Relaxed point defects in ThAl4C4 (I4)

Each is one defect in a periodic cell, named by the atoms that it adds and removes. Nearby atoms may have rearranged, and its site needn't be the most stable one. Unless it was free, the lattice is the bulk crystal's, which may come from another functional.

One C vacancy (Al32C31Th8, charge +2), loosely relaxed in r2SCAN:
71
Lattice="8.2261 0 -6.6654 0 -8.2261 -6.6654 0 8.2261 -6.6654" pbc="T T T"
Th 8.211 -0.024 -16.464
C 7.496 -2.097 -14.965
Al 5.593 -1.179 -14.957
C 6.136 0.723 -14.966
Al 7.04 2.625 -14.948
C 6.216 -4.857 -13.284
Al 6.747 -2.951 -13.3
C 4.854 -2.036 -13.29
Al 2.958 -1.488 -13.3
Al 5.266 1.443 -13.301
C 6.076 3.354 -13.289
Al 6.732 5.261 -13.306
Th 0.009 -0.03 -13.165
Th 8.217 -0.008 -13.159
Th 4.116 -4.129 -11.758
Th 4.152 4.268 -11.653
C 6.189 -7.487 -11.624
Al 7.07 -5.603 -11.612
Al 1.163 -2.659 -11.626
C 7.501 -2.087 -11.635
Al 5.591 -1.171 -11.622
C 2.065 -0.735 -11.641
C 6.129 0.727 -11.637
Al 2.604 1.143 -11.561
C 0.784 2.106 -11.65
Al 7.036 2.62 -11.619
C 7.487 6.111 -11.643
Al 5.626 7.078 -11.62
Al 5.276 -6.743 -9.969
Al 1.49 -5.265 -9.977
C 6.191 -4.851 -9.958
C 2.053 -3.369 -9.962
Al 6.771 -2.961 -9.978
Al 2.945 -1.467 -9.98
Al 5.276 1.475 -9.969
C 3.375 2.016 -9.959
Al 1.488 2.963 -9.957
Al 6.775 5.258 -9.962
C 4.852 6.193 -9.976
Al 2.95 6.76 -9.956
C 3.376 -6.21 -9.947
C 4.855 -2.017 -9.943
C 6.186 3.371 -9.948
C 2.058 4.857 -9.945
Th 4.149 -3.995 -8.475
Th 4.115 4.095 -8.393
Al 2.607 -7.076 -8.335
C 0.778 -6.125 -8.278
Al 1.175 -2.633 -8.295
C 7.49 -2.109 -8.297
Al 5.619 -1.147 -8.284
C 2.061 -0.744 -8.299
C 6.181 0.739 -8.305
Al 2.617 1.153 -8.281
C 0.725 2.098 -8.3
Al 7.067 2.619 -8.291
Al 1.165 5.564 -8.273
C 2.065 7.494 -8.287
Al 1.253 -5.161 -6.634
C 2.09 -3.414 -6.621
C 4.854 -2.008 -6.622
Al 2.957 -1.447 -6.641
Al 5.295 1.466 -6.634
C 3.383 2.005 -6.62
Al 1.475 2.943 -6.633
C 2.06 4.838 -6.62
C 2.065 -0.746 -4.964
Al 2.62 1.154 -4.955
C 0.721 2.09 -4.965
Al 1.176 -2.634 -4.943
Th 0.004 -0.039 -3.169

One Th vacancy (Al32C32Th7, charge -4), relaxed in r2SCAN:
71
Lattice="8.2261 0 -6.6654 0 -8.2261 -6.6654 0 8.2261 -6.6654" pbc="T T T"
Al 5.636 -1.17 -14.984
Al 7.058 2.604 -14.985
C 7.487 -2.136 -14.942
C 6.129 0.737 -14.946
C 6.166 -4.875 -13.306
Al 6.735 -2.973 -13.294
C 4.855 -2.02 -13.306
Al 2.943 -1.409 -13.301
Al 5.262 1.488 -13.295
C 3.354 2.038 -13.306
C 6.18 3.378 -13.306
Al 6.811 5.288 -13.299
Al 7.043 -5.65 -11.673
Al 1.187 -2.574 -11.673
C 6.122 0.739 -11.651
Al 2.573 1.183 -11.671
Al 5.656 7.046 -11.672
C 6.074 -7.489 -11.582
C 7.488 -2.139 -11.65
Al 5.641 -1.169 -11.629
C 2.156 -0.735 -11.582
C 0.738 2.175 -11.579
Al 7.057 2.598 -11.631
C 7.491 6.053 -11.578
Th 4.115 -4.113 -11.446
Th 4.115 4.113 -11.441
Th 0.002 0.002 -10.412
C 3.352 -6.191 -9.961
Al 1.483 -5.244 -9.986
C 6.163 -4.872 -9.982
C 2.066 -3.352 -9.983
Al 6.746 -2.981 -9.986
C 4.878 -2.033 -9.963
Al 5.246 1.473 -9.989
C 3.352 2.034 -9.985
C 6.16 3.353 -9.963
C 2.07 4.875 -9.963
C 4.878 6.194 -9.986
Al 2.985 6.755 -9.99
Al 5.244 -6.751 -9.938
Al 2.986 -1.474 -9.938
Al 1.486 2.986 -9.939
Al 6.743 5.242 -9.938
C 0.738 -6.055 -8.35
C 7.491 -2.171 -8.351
C 6.075 0.738 -8.352
C 2.156 7.489 -8.352
Al 2.57 -7.046 -8.277
Al 1.172 -2.602 -8.32
Al 5.659 -1.179 -8.278
C 2.101 -0.735 -8.281
Al 2.594 1.172 -8.318
C 0.743 2.137 -8.277
Al 7.043 2.574 -8.279
Al 1.186 5.654 -8.279
Th 4.114 -4.113 -8.121
Th 4.114 4.113 -8.111
Th 0.001 0.001 -6.65
Al 1.419 -5.286 -6.634
C 2.05 -3.375 -6.641
C 4.876 -2.036 -6.642
Al 2.968 -1.486 -6.63
Al 5.287 1.411 -6.635
C 3.375 2.023 -6.64
Al 1.494 2.975 -6.628
C 2.064 4.877 -6.641
Al 1.173 -2.596 -4.966
C 2.109 -0.738 -4.985
Al 2.588 1.171 -4.963
C 0.742 2.14 -4.984
Th 0.001 0.001 -2.885

One Al vacancy (Al31C32Th8, charge -3), loosely relaxed in r2SCAN:
71
Lattice="8.2261 0 -6.6654 0 -8.2261 -6.6654 0 8.2261 -6.6654" pbc="T T T"
C 7.498 -2.136 -14.959
Al 5.625 -1.166 -14.95
C 6.199 0.729 -14.967
Al 7.058 2.664 -14.959
C 6.188 -4.869 -13.299
Al 6.757 -2.977 -13.302
C 4.87 -2.025 -13.299
Al 2.966 -1.471 -13.299
Al 5.326 1.462 -13.302
C 3.454 1.984 -13.3
C 6.191 3.378 -13.291
Al 6.723 5.291 -13.3
Th 0.058 0.215 -13.155
Al 2.572 1.223 -11.689
Th 3.961 4.052 -11.686
C 6.107 -7.483 -11.631
Al 7.071 -5.602 -11.621
Th 4.121 -4.114 -11.557
Al 1.166 -2.6 -11.639
C 7.5 -2.129 -11.647
Al 5.615 -1.168 -11.643
C 2.103 -0.734 -11.638
C 6.201 0.725 -11.627
Al 7.062 2.661 -11.625
C 7.493 6.12 -11.626
Al 5.62 7.062 -11.628
C 0.663 1.911 -11.482
Al 5.278 -6.74 -9.958
Al 1.431 -5.299 -9.977
C 6.181 -4.857 -9.972
C 2.035 -3.383 -9.957
Al 6.712 -2.966 -9.962
C 4.858 -1.995 -9.988
Al 2.957 -1.469 -9.969
Al 5.272 1.489 -9.981
C 3.37 2.044 -9.979
Al 1.45 2.932 -9.96
C 6.174 3.378 -9.956
C 2.034 4.844 -9.972
Al 6.727 5.274 -9.981
Al 2.958 6.762 -9.968
C 3.367 -6.183 -9.948
C 4.86 6.233 -9.945
Th 8.19 -0.059 -9.8
Th 0.019 0.007 -9.809
C 0.658 -6.308 -8.471
C 7.485 -2.127 -8.321
Al 5.592 -1.179 -8.291
C 2.088 -0.705 -8.308
C 6.098 0.732 -8.306
Al 2.632 1.191 -8.302
C 0.738 2.113 -8.272
Al 7.077 2.617 -8.307
Th 4.149 4.13 -8.316
Al 1.172 5.61 -8.283
C 2.101 7.48 -8.293
Al 2.542 -7.014 -8.24
Th 3.91 -4.217 -8.194
Al 1.183 -2.647 -8.247
C 2.169 -3.3 -6.627
C 4.887 -1.976 -6.623
Al 2.993 -1.435 -6.634
Al 5.261 1.478 -6.636
C 3.372 2.039 -6.628
Al 1.503 2.975 -6.64
C 2.061 4.861 -6.629
Th 0.023 0.028 -6.476
Al 1.186 -2.649 -5.009
C 2.079 -0.706 -4.959
Al 2.618 1.189 -4.95
C 0.736 2.122 -5.013

One interstitial C atom (Al32C33Th8, charge +2), loosely relaxed in r2SCAN:
73
Lattice="8.2261 0 -6.6654 0 -8.2261 -6.6654 0 8.2261 -6.6654" pbc="T T T"
Th 8.189 -0.063 -19.799
Th 8.168 -0.059 -16.444
C 7.508 -2.109 -14.962
C 6.216 0.721 -14.98
Al 7.088 2.652 -14.963
Al 5.625 -1.175 -14.932
C 6.226 -4.865 -13.271
Al 6.769 -2.96 -13.293
C 4.876 -2.051 -13.281
Al 3.011 -1.337 -13.292
C 3.582 0.771 -13.278
Al 5.511 1.417 -13.284
C 3.352 2.055 -13.264
C 6.129 3.337 -13.274
Al 6.729 5.246 -13.295
Th 4.114 -4.08 -11.817
Th 4.109 4.235 -11.708
C 6.18 -7.496 -11.617
Al 7.07 -5.605 -11.603
Al 1.167 -2.657 -11.625
C 7.511 -2.099 -11.62
Al 5.628 -1.174 -11.627
C 1.99 -0.75 -11.592
C 6.229 0.718 -11.591
C 0.771 2.132 -11.629
Al 7.085 2.657 -11.58
C 7.48 6.082 -11.635
Al 5.612 7.067 -11.603
Al 2.491 1.115 -11.425
Al 5.289 -6.741 -9.955
Al 1.484 -5.239 -9.981
Al 6.764 -2.967 -9.967
Al 2.946 -1.473 -9.96
Al 5.287 1.489 -9.96
Al 6.756 5.255 -9.953
Al 2.949 6.764 -9.957
C 3.389 -6.206 -9.929
C 6.191 -4.852 -9.948
C 2.073 -3.362 -9.95
C 4.861 -2.004 -9.947
Th 8.127 -0.059 -9.859
C 3.386 2.014 -9.948
Al 1.479 2.987 -9.936
C 6.184 3.37 -9.93
C 2.074 4.865 -9.941
C 4.855 6.208 -9.947
Al 2.488 -7.105 -8.46
Th 4.136 -4.035 -8.505
Th 4.111 4.133 -8.406
C 0.764 -6.095 -8.289
Al 1.179 -2.634 -8.282
C 7.481 -2.127 -8.281
Al 5.598 -1.158 -8.269
C 2.067 -0.73 -8.284
C 6.181 0.73 -8.289
Al 2.637 1.172 -8.275
C 0.756 2.115 -8.288
Al 7.069 2.628 -8.274
Al 1.169 5.576 -8.253
C 1.992 7.477 -8.315
Al 1.289 -5.157 -6.626
C 2.065 -3.37 -6.608
C 4.857 -2.026 -6.609
Al 2.966 -1.464 -6.635
Al 5.29 1.484 -6.623
C 3.387 2.014 -6.609
Al 1.503 2.968 -6.628
C 2.083 4.867 -6.615
Th 0.125 0.002 -6.469
C 2.085 -0.73 -4.964
C 0.756 2.125 -4.964
Al 1.178 -2.625 -4.929
Al 2.642 1.179 -4.936

One interstitial C atom (Al32C33Th8, charge +4), loosely relaxed in r2SCAN:
73
Lattice="8.2261 0 -6.6654 0 -8.2261 -6.6654 0 8.2261 -6.6654" pbc="T T T"
Th 8.074 0.303 -16.536
C 7.467 -2.058 -14.931
Al 5.549 -1.107 -14.939
C 6.158 0.79 -14.939
Al 7.052 2.728 -14.918
Th 8.225 -0.102 -13.371
Al 6.696 5.337 -13.363
C 6.161 -4.822 -13.304
Al 6.715 -2.931 -13.281
C 4.819 -1.971 -13.268
Al 2.899 -1.575 -13.347
Al 5.289 1.492 -13.259
C 3.377 1.997 -13.271
C 6.162 3.447 -13.27
C 6.173 -7.457 -11.622
Al 7.055 -5.517 -11.646
C 7.486 -2.072 -11.622
C 0.744 -1.446 -11.624
Al 5.596 -1.11 -11.633
C 1.887 -0.755 -11.63
C 6.248 0.771 -11.625
Al 2.593 1.232 -11.63
C 0.726 2.119 -11.616
Al 7.063 2.672 -11.634
C 7.841 6.056 -11.624
Al 5.319 7.261 -11.633
Th 4.19 -4.033 -11.5
Th 4.146 4.161 -11.506
C 6.176 -4.824 -9.962
Al 6.724 -2.926 -9.954
C 4.824 -1.965 -9.991
Th 8.217 -0.074 -10.014
Al 5.29 1.493 -9.986
C 3.378 1.993 -9.989
Al 1.515 2.996 -9.968
C 6.166 3.446 -9.989
C 2.076 4.882 -9.967
C 4.883 6.288 -9.992
Al 5.25 -6.698 -9.934
C 3.371 -6.239 -9.922
C 2.115 -3.431 -9.913
Al 2.907 -1.563 -9.893
Al 6.702 5.336 -9.884
Al 2.935 6.781 -9.941
Al 1.567 -5.324 -9.818
Al 2.663 -7.113 -8.255
Al 1.145 -2.641 -8.304
C 7.469 -2.044 -8.311
Al 5.554 -1.106 -8.324
C 2.043 -0.749 -8.304
C 6.15 0.791 -8.312
Al 2.664 1.106 -8.345
C 0.715 2.096 -8.349
Al 7.054 2.716 -8.337
Al 1.142 5.592 -8.303
C 2.037 7.484 -8.268
C 0.723 -6.111 -8.237
Th 4.059 -4.162 -8.166
Th 4.093 4.057 -8.182
Th 8.109 0.236 -6.831
Al 1.555 2.889 -6.768
C 3.37 1.981 -6.677
C 2.1 4.782 -6.69
Al 1.496 -5.236 -6.603
C 2.069 -3.349 -6.628
C 4.878 -1.946 -6.605
Al 2.936 -1.446 -6.626
Al 5.26 1.515 -6.642
Al 1.167 -2.641 -4.968
C 2.023 -0.665 -4.954
Al 2.642 1.227 -4.966
C 0.803 2.491 -4.953
Al 1.099 4.596 -4.969

One interstitial Th atom (Al32C32Th9, charge +4), loosely relaxed in r2SCAN:
73
Lattice="8.2261 0 -6.6654 0 -8.2261 -6.6654 0 8.2261 -6.6654" pbc="T T T"
Th 8.2 0.049 -16.765
C 7.528 -2.193 -15.014
Al 5.45 -1.04 -14.902
C 6.209 0.736 -14.939
Al 7.095 2.617 -14.934
Al 5.194 1.393 -13.35
C 6.109 -4.846 -13.276
Al 6.709 -2.976 -13.338
C 4.852 -2.041 -13.315
Al 3.033 -1.389 -13.35
C 3.375 2.046 -13.315
C 6.229 3.396 -13.27
Al 6.771 5.339 -13.281
Al 1.349 -2.264 -11.826
Al 6.878 2.267 -11.827
C 7.479 -2.122 -11.661
C 0.747 2.126 -11.662
Al 5.555 7.167 -11.671
C 6.223 -7.453 -11.647
Al 7.074 -5.544 -11.639
Al 5.585 -1.225 -11.634
C 2.244 -0.648 -11.63
C 5.983 0.652 -11.63
Al 2.643 1.228 -11.635
C 7.52 6.197 -11.578
Th 4.2 -4.077 -11.52
Th 4.025 4.08 -11.519
Al 5.371 -6.768 -9.957
C 3.493 -6.457 -9.974
C 2.166 -3.425 -9.964
Al 6.786 -2.948 -9.955
Al 1.442 2.952 -9.955
C 6.061 3.431 -9.963
C 4.734 6.463 -9.974
Al 2.856 6.773 -9.957
C 6.195 -4.847 -9.936
C 4.898 -2.035 -9.942
Al 3.039 -1.426 -9.933
Al 5.188 1.429 -9.934
C 3.33 2.039 -9.942
C 2.031 4.852 -9.937
Al 1.938 -5.502 -9.781
Al 6.289 5.508 -9.784
C 0.696 -6.029 -8.35
Al 1.267 -2.643 -8.258
C 7.482 -2.059 -8.285
Al 5.63 -1.129 -8.308
C 2.096 -0.774 -8.289
C 6.131 0.779 -8.289
Al 2.598 1.133 -8.307
C 0.745 2.062 -8.287
Al 6.958 2.648 -8.258
Al 1.132 5.613 -8.269
C 2.018 7.495 -8.273
Al 2.781 -7.184 -8.237
Th 4.302 -4.001 -8.156
Th 3.928 4.006 -8.157
Th 0.053 -0.166 -6.808
Th 8.176 0.171 -6.806
Al 1.518 -5.246 -6.674
C 2.117 -3.375 -6.612
C 4.89 -1.988 -6.628
Al 2.981 -1.485 -6.595
Al 5.246 1.489 -6.594
C 3.338 1.993 -6.628
Al 1.458 2.891 -6.617
C 1.998 4.833 -6.605
Al 1.152 -2.678 -4.974
C 2.005 -0.768 -4.982
Al 2.672 1.064 -5.006
C 0.708 2.029 -4.915
Th 0.002 4.11 -3.973
Th 0.03 -0.042 -3.433

One interstitial Al atom (Al33C32Th8, charge +3), loosely relaxed in r2SCAN:
73
Lattice="8.2261 0 -6.6654 0 -8.2261 -6.6654 0 8.2261 -6.6654" pbc="T T T"
C 6.171 0.734 -14.959
Al 7.065 2.61 -14.972
C 7.462 -2.063 -14.907
Al 5.532 -1.108 -14.919
Th 8.218 -0.105 -13.476
C 6.169 -4.854 -13.299
Al 6.708 -2.954 -13.279
C 4.848 -2.026 -13.29
Al 3.001 -1.421 -13.331
Al 5.223 1.422 -13.331
C 3.377 2.027 -13.289
C 6.139 3.353 -13.34
Al 6.754 5.251 -13.284
Al 1.301 -2.415 -11.774
Al 6.923 2.416 -11.774
Al 5.577 7.072 -11.656
C 6.219 -7.524 -11.643
Al 7.082 -5.581 -11.644
C 7.467 -2.094 -11.606
Al 5.552 -1.195 -11.615
C 2.148 -0.688 -11.622
C 6.077 0.689 -11.622
Al 2.673 1.196 -11.615
C 0.757 2.094 -11.607
Th 4.175 -4.126 -11.498
Th 4.048 4.124 -11.498
C 7.539 5.92 -11.54
Al 8.225 4.114 -10.767
Th 8.214 -0.062 -10.092
Th 0.012 0.064 -10.092
Al 5.312 -6.788 -9.967
C 3.424 -6.299 -9.964
C 6.173 -4.87 -9.976
C 1.837 -3.427 -10.035
C 6.387 3.428 -10.034
C 2.052 4.871 -9.976
C 4.801 6.301 -9.965
Al 2.913 6.788 -9.967
Al 6.747 -2.973 -9.944
C 4.815 -2.075 -9.942
Al 2.949 -1.463 -9.931
Al 5.276 1.464 -9.931
C 3.409 2.076 -9.941
Al 1.477 2.974 -9.944
Al 1.716 -5.419 -9.814
Al 6.508 5.42 -9.814
Al 2.693 -7.117 -8.253
Al 1.142 -2.646 -8.294
C 7.479 -2.099 -8.281
Al 5.601 -1.163 -8.291
C 2.059 -0.744 -8.294
C 6.165 0.745 -8.294
Al 2.624 1.164 -8.29
C 0.745 2.099 -8.282
Al 7.082 2.646 -8.295
Al 1.159 5.618 -8.307
C 2.054 7.493 -8.293
C 0.762 -6.163 -8.243
Th 4.225 -4.099 -8.135
Th 4 4.098 -8.135
C 2.086 4.874 -6.674
Al 1.516 -5.272 -6.614
C 2.056 -3.371 -6.633
C 4.859 -2.028 -6.624
Al 2.947 -1.476 -6.624
Al 5.278 1.477 -6.624
C 3.366 2.03 -6.623
Al 1.47 2.976 -6.619
Al 1.142 -2.644 -4.979
C 2.005 -0.701 -4.977
Al 2.647 1.155 -4.99
C 0.685 2.306 -4.874
Th 0.006 0.107 -0.145

C in place of one Th atom (Al32C33Th7, charge -2), loosely relaxed in r2SCAN:
72
Lattice="8.2261 0 -6.6654 0 -8.2261 -6.6654 0 8.2261 -6.6654" pbc="T T T"
Th 8.171 -0.215 -16.894
C 7.485 -2.155 -14.978
Al 5.618 -1.198 -14.981
C 6.12 0.7 -14.97
Al 7.055 2.55 -15.005
C 6.134 -4.89 -13.329
Al 6.732 -2.992 -13.31
C 4.843 -2.06 -13.318
Al 2.935 -1.447 -13.324
Al 5.267 1.475 -13.338
C 3.342 1.989 -13.317
C 6.174 3.358 -13.33
Al 6.829 5.265 -13.3
Th 8.22 -0.031 -13.217
C 0.447 1.39 -12.179
Al 6.812 -5.654 -11.658
Al 1.183 -2.599 -11.693
C 7.484 -2.139 -11.673
C 6.067 0.713 -11.671
Al 2.89 1.002 -11.674
Al 5.635 7.042 -11.679
C 5.992 -7.494 -11.575
Al 5.608 -1.206 -11.634
C 2.207 -0.79 -11.571
Al 7.036 2.58 -11.647
C 7.488 6.028 -11.569
Th 3.992 -4.119 -11.535
C 0.66 2.482 -11.547
Th 4.119 4.137 -11.535
C 3.319 -6.206 -9.981
Al 1.463 -5.269 -10.019
C 6.137 -4.893 -9.967
C 2.053 -3.379 -10.001
Al 6.755 -3.007 -10.015
C 4.878 -2.091 -9.957
Al 5.231 1.459 -10
C 3.311 2 -10.023
C 6.132 3.316 -9.976
C 2.088 4.886 -9.978
C 4.877 6.164 -9.996
Al 2.989 6.751 -10.009
Al 5.19 -6.79 -9.925
Al 2.994 -1.518 -9.92
Al 6.718 5.19 -9.946
Al 1.569 3.04 -9.846
C 0.726 -6.064 -8.383
C 7.486 -2.199 -8.36
C 6.05 0.715 -8.365
C 2.15 7.464 -8.361
Al 2.593 -7.084 -8.315
Al 1.17 -2.65 -8.316
Al 5.655 -1.203 -8.285
C 2.074 -0.776 -8.3
Al 2.567 1.128 -8.337
C 0.731 2.113 -8.34
Al 7.025 2.553 -8.282
Al 1.185 5.624 -8.29
Th 4.246 -4.079 -8.232
Th 4.158 4.126 -8.152
Al 1.56 -5.263 -6.805
Al 2.96 -1.499 -6.652
Al 5.236 1.371 -6.666
C 3.343 1.996 -6.677
Al 1.475 2.933 -6.669
C 2.05 4.842 -6.652
C 2.057 -3.395 -6.635
C 4.875 -2.057 -6.645
Al 1.171 -2.608 -4.967
C 2.095 -0.757 -5.006
Al 2.595 1.146 -4.989
C 0.717 2.09 -5.02
Th 0.002 -0.02 -2.82

C in place of one Al atom (Al31C33Th8, charge +1), loosely relaxed in r2SCAN:
72
Lattice="8.2261 0 -6.6654 0 -8.2261 -6.6654 0 8.2261 -6.6654" pbc="T T T"
Th 8.149 -0.169 -16.69
C 7.496 -2.11 -14.969
Al 5.589 -1.159 -14.964
C 6.263 0.708 -14.976
Al 7.102 2.645 -14.994
C 6.101 -4.832 -13.3
Al 6.727 -2.951 -13.292
C 4.84 -1.986 -13.306
Al 2.934 -1.442 -13.277
Al 5.407 1.432 -13.285
C 3.561 1.957 -13.299
C 6.246 3.356 -13.299
Al 6.734 5.252 -13.296
C 0.832 2.438 -11.971
Al 7.064 -5.559 -11.68
Al 1.155 -2.648 -11.652
Al 5.596 -1.152 -11.655
Al 2.609 1.196 -11.745
C 6.212 -7.491 -11.626
C 7.502 -2.123 -11.624
C 2.007 -0.698 -11.616
C 6.261 0.712 -11.61
Al 7.108 2.634 -11.613
C 7.476 6.114 -11.624
Al 5.587 7.046 -11.639
Th 4.121 3.996 -11.476
Th 4.12 -4.085 -11.449
Th 8.175 -0.179 -10.133
C 6.192 -4.865 -9.982
C 2.068 -3.358 -9.986
Al 6.707 -2.971 -9.951
C 4.858 -1.983 -9.998
Al 2.95 -1.471 -9.95
Al 5.307 1.453 -9.953
C 3.373 1.984 -10.023
Al 1.485 2.985 -10.027
C 6.18 3.357 -9.96
Al 6.699 5.254 -9.958
C 4.856 6.23 -9.96
Al 5.31 -6.755 -9.949
C 3.377 -6.222 -9.898
Al 1.491 -5.238 -9.882
C 2.079 4.861 -9.944
Al 2.952 6.746 -9.949
Al 2.601 1.157 -8.354
C 0.768 2.104 -8.356
Al 1.165 -2.701 -8.304
C 7.479 -2.103 -8.297
Al 5.587 -1.186 -8.308
C 2.055 -0.781 -8.267
C 6.215 0.732 -8.285
Al 7.052 2.663 -8.264
Al 1.157 5.581 -8.292
C 2.011 7.527 -8.284
Al 2.621 -7.047 -8.193
Th 4.024 -4.293 -8.084
Th 4.085 4.135 -8.12
C 0.826 -5.789 -7.937
Th 0.03 -0.015 -6.742
Th 8.211 0.009 -6.726
C 1.146 -5.066 -6.626
C 1.761 -3.741 -6.636
C 4.807 -2.044 -6.639
Al 3.054 -1.227 -6.616
Al 5.273 1.476 -6.619
C 3.347 1.924 -6.634
Al 1.5 2.93 -6.617
C 2.058 4.844 -6.632
Al 1.181 -2.708 -4.973
C 2.059 -0.771 -4.971
Al 2.606 1.168 -4.908
C 0.772 2.11 -4.881

Th in place of one C atom (Al32C31Th9, charge +6), loosely relaxed in r2SCAN:
72
Lattice="8.2261 0 -6.6654 0 -8.2261 -6.6654 0 8.2261 -6.6654" pbc="T T T"
Th 8.144 -0.118 -16.542
C 7.526 -2.075 -14.961
Al 5.573 -1.189 -14.946
C 6.122 0.713 -14.909
Al 7.056 2.608 -14.919
C 6.564 -4.886 -13.263
Al 6.715 -2.893 -13.309
C 4.861 -2.081 -13.284
Al 2.989 -1.506 -13.269
C 6.063 3.328 -13.271
Al 6.792 5.252 -13.253
Th 0.119 -0.009 -13.243
Al 5.459 1.365 -13.177
Th 4.028 -4.147 -11.699
Al 5.58 -1.188 -11.663
C 0.884 2.108 -11.741
C 6.182 -7.498 -11.551
Al 1.178 -2.648 -11.62
C 7.528 -2.101 -11.647
C 2.086 -0.746 -11.621
C 6.248 0.678 -11.559
Al 7.097 2.64 -11.599
Th 4.271 4.273 -11.56
C 7.509 6.12 -11.606
Al 5.642 7.078 -11.597
Al 7.07 -5.723 -11.469
Al 2.64 1.064 -11.32
Al 1.453 -5.164 -10.012
C 2.126 -3.324 -9.966
Al 6.887 -3.022 -10.019
Al 2.974 -1.425 -9.958
Th 7.901 -0.186 -9.978
Al 5.26 1.48 -9.96
Al 1.484 2.946 -9.953
C 6.191 3.361 -9.978
C 4.877 6.141 -9.967
Al 5.257 -6.739 -9.89
C 3.384 -6.135 -9.919
C 6.221 -4.855 -9.928
C 4.933 -1.907 -9.937
C 2.049 4.83 -9.923
Al 6.796 5.244 -9.924
Al 2.972 6.633 -9.928
C 3.397 2.035 -9.835
Th 4.44 -3.692 -8.519
Al 7.05 2.559 -8.408
Th 4.04 4.057 -8.355
C 0.792 -6.104 -8.302
Al 1.225 -2.614 -8.301
C 7.464 -2.151 -8.282
C 6.19 0.754 -8.28
C 0.739 2.068 -8.28
Al 1.149 5.529 -8.254
Al 5.648 -1.089 -8.2
C 2.128 -0.757 -8.241
Al 2.646 1.153 -8.221
C 2.084 7.389 -8.241
Th 2.8 -5.679 -7.181
C 1.972 -3.504 -6.599
C 4.871 -2.014 -6.592
Al 2.996 -1.409 -6.572
Th 0.091 0.014 -6.58
Al 5.359 1.458 -6.588
C 3.467 2.082 -6.594
Al 1.456 2.98 -6.639
C 2.076 4.842 -6.605
Al 0.337 -4.805 -6.521
Al 2.644 1.203 -5.01
C 0.769 2.128 -4.97
Al 1.214 -2.61 -4.902
C 2.12 -0.715 -4.881
Al 2.281 0.757 -2.478

Th in place of one C atom (Al32C31Th9, charge +8), loosely relaxed in r2SCAN:
72
Lattice="8.2261 0 -6.6654 0 -8.2261 -6.6654 0 8.2261 -6.6654" pbc="T T T"
Th 8.025 0.04 -16.464
Al 7.224 3.545 -15.147
Al 5.557 -1.265 -14.952
C 7.479 -2.203 -14.913
C 6.171 0.627 -14.902
Al 7.414 1.9 -13.433
C 6.121 -4.939 -13.284
Al 6.634 -3.072 -13.292
C 4.811 -1.987 -13.29
Al 2.887 -1.582 -13.29
Th 0.023 0.024 -13.262
Th 4.67 1.169 -13.281
C 6.071 3.332 -13.286
Al 6.634 5.282 -13.26
Th 4.041 -4.207 -11.659
C 7.477 -2.199 -11.672
C 1.998 -0.763 -11.668
C 6.22 -7.541 -11.567
Al 6.999 -5.606 -11.62
Al 1.137 -2.699 -11.639
Al 5.527 -1.255 -11.622
C 6.12 0.627 -11.63
C 0.718 2.143 -11.624
C 7.43 5.851 -11.576
Al 5.607 7.057 -11.597
Al 7.128 3.292 -11.461
Th 4.068 4.366 -11.514
Al 2.309 1.063 -11.283
Al 6.626 -2.947 -10.106
Th 8.01 0.066 -10.117
C 3.33 -6.251 -9.976
Al 1.437 -5.236 -10.026
C 6.058 -4.832 -10.036
C 2.087 -3.393 -10.004
Al 2.902 -1.457 -10.003
Al 5.253 1.487 -9.97
C 4.818 6.208 -9.957
Al 5.279 -6.714 -9.907
C 4.807 -2.013 -9.946
C 3.324 1.977 -9.93
Al 1.451 2.994 -9.915
C 6.059 3.375 -9.861
C 2.099 4.837 -9.909
Al 2.911 6.775 -9.907
Al 6.672 5.253 -9.848
Al 2.309 -7.16 -8.622
Th 4.075 -3.894 -8.423
Al 1.162 -2.749 -8.382
C 0.714 -6.082 -8.309
C 7.414 -2.509 -8.339
Al 5.596 -1.184 -8.298
C 2.02 -0.803 -8.296
C 6.227 0.665 -8.317
Al 2.608 1.074 -8.259
Al 6.999 2.611 -8.274
Th 4.048 4.034 -8.28
Al 1.148 5.535 -8.273
C 0.563 2.244 -8.239
C 1.979 7.462 -8.248
Al 1.149 -5.129 -6.631
C 2.078 -3.438 -6.625
C 4.843 -2.014 -6.616
Al 2.977 -1.471 -6.63
Th 0.13 -0.622 -6.601
Al 5.268 1.384 -6.613
C 3.346 1.937 -6.623
Al 1.558 2.951 -6.626
C 2.081 4.816 -6.621
C 0.551 2.163 -5.061
C 2.031 -0.816 -4.952
Al 2.605 1.068 -4.989
Al 1.164 -2.754 -4.859
